Relaxed crystal structures

Cs3Pt2 (R-3), relaxed in r2SCAN+rVV10:
{"group": "R-3", "cell": {"a": 10.533, "c": 18.411}, "sites": [["Cs", "3a", 0, 0, 0], ["Cs", "6c", 0, 0, 0.2143], ["Cs", "18f", 0.0263, 0.2686, 0.5941], ["Pt", "18f", 0.0211, 0.584, 0.5548]]}

Cs8ThPt6 (R-3), relaxed in r2SCAN+rVV10:
{"group": "R-3", "cell": {"a": 9.378, "c": 21.678}, "sites": [["Th", "3a", 0, 0, 0], ["Cs", "6c", 0, 0, 0.3393], ["Cs", "18f", 0.6419, 0.0202, 0.1128], ["Pt", "18f", 0.268, -0.009, 0.0491]]}

Li8ThTe6 (R-3), relaxed in r2SCAN+rVV10:
{"group": "R-3", "cell": {"a": 7.769, "c": 21.901}, "sites": [["Th", "3a", 0, 0, 0], ["Li", "6c", 0, 0, 0.334], ["Li", "18f", 0.6642, 0.0032, 0.1243], ["Te", "18f", 0.3305, -0.0021, 0.0805]]}

K2Li6ThTe6 (R-3), relaxed in r2SCAN+rVV10:
{"group": "R-3", "cell": {"a": 8.107, "c": 22.567}, "sites": [["Th", "3a", 0, 0, 0], ["K", "6c", 0, 0, 0.3322], ["Li", "18f", 0.6573, 0.0079, 0.1238], ["Te", "18f", 0.3069, -0.0055, 0.0855]]}

K2Na6ThTe6 (R-3), relaxed in r2SCAN+rVV10:
{"group": "R-3", "cell": {"a": 8.68, "c": 23.284}, "sites": [["Th", "3a", 0, 0, 0], ["K", "6c", 0, 0, 0.333], ["Na", "18f", 0.646, 0.0131, 0.1207], ["Te", "18f", 0.2971, -0.008, 0.0776]]}

Li6Ba2SrTe6 (R-3), relaxed in r2SCAN+rVV10:
{"group": "R-3", "cell": {"a": 8.166, "c": 23.515}, "sites": [["Sr", "3a", 0, 0, 0], ["Ba", "6c", 0, 0, 0.3331], ["Li", "18f", 0.6648, 0.0019, 0.1264], ["Te", "18f", 0.3247, -0.0011, 0.088]]}

Na6Ba2SrTe6 (R-3), relaxed in r2SCAN+rVV10:
{"group": "R-3", "cell": {"a": 8.665, "c": 24.396}, "sites": [["Sr", "3a", 0, 0, 0], ["Ba", "6c", 0, 0, 0.3332], ["Na", "18f", 0.6628, 0.0023, 0.1247], ["Te", "18f", 0.3245, -0.0014, 0.0795]]}

K6Ba2SrTe6 (R-3), relaxed in r2SCAN+rVV10:
{"group": "R-3", "cell": {"a": 9.187, "c": 25.841}, "sites": [["Sr", "3a", 0, 0, 0], ["Ba", "6c", 0, 0, 0.3334], ["K", "18f", 0.6624, 0.0022, 0.1235], ["Te", "18f", 0.3248, -0.0013, 0.0698]]}

Cs2Li6HfTe6 (R-3), relaxed in r2SCAN+rVV10:
{"group": "R-3", "cell": {"a": 9.218, "c": 20.695}, "sites": [["Hf", "3a", 0, 0, 0], ["Cs", "6c", 0, 0, 0.3318], ["Li", "18f", 0.7473, 0.0022, 0.1359], ["Te", "18f", 0.2638, -0.0057, 0.079]]}

K2Li6HfTe6 (R-3), relaxed in r2SCAN+rVV10:
{"group": "R-3", "cell": {"a": 8.045, "c": 21.619}, "sites": [["Hf", "3a", 0, 0, 0], ["K", "6c", 0, 0, 0.3314], ["Li", "18f", 0.6548, 0.0127, 0.1223], ["Te", "18f", 0.2901, -0.0091, 0.082]]}

Na6Ba2SrTe6 (R-3), relaxed in PBEsol:
{"group": "R-3", "cell": {"a": 8.64, "c": 24.192}, "sites": [["Sr", "3a", 0, 0, 0], ["Ba", "6c", 0, 0, 0.3332], ["Na", "18f", 0.6631, 0.0023, 0.1243], ["Te", "18f", 0.3249, -0.0013, 0.0782]]}

Na6Ba2SrTe6 (P-3m1), relaxed in r2SCAN+rVV10:
{"group": "P-3m1", "cell": {"a": 5.001, "c": 24.392}, "sites": [["Sr", "1a", 0, 0, 0], ["Te", "2d", "1/3", "2/3", 0.0743], ["Ba", "2d", "1/3", "2/3", 0.8433], ["Te", "2c", 0, 0, 0.2389], ["Na", "2d", "1/3", "2/3", 0.2842], ["Na", "2c", 0, 0, 0.3682], ["Te", "2d", "1/3", "2/3", 0.4131], ["Na", "2d", "1/3", "2/3", 0.5421]]}

Na6Ba2SrTe6 (Pnma), relaxed in r2SCAN+rVV10:
{"group": "Pnma", "cell": {"a": 11.777, "b": 14.117, "c": 12.446}, "sites": [["Sr", "4c", 0.2703, 0.25, 0.309], ["Ba", "8d", 0.2553, 0.5839, 0.3029], ["Na", "4c", 0.0506, 0.25, 0.5812], ["Na", "8d", 0.0552, 0.5814, 0.5845], ["Na", "4c", 0.0724, 0.25, 0.0541], ["Na", "8d", 0.0734, 0.5824, 0.0526], ["Te", "4c", 0.4979, 0.25, 0.6877], ["Te", "8d", 0.5062, 0.5837, 0.6855], ["Te", "4c", 0.3129, 0.25, 0.0137], ["Te", "8d", 0.3143, 0.5863, 0.0021]]}
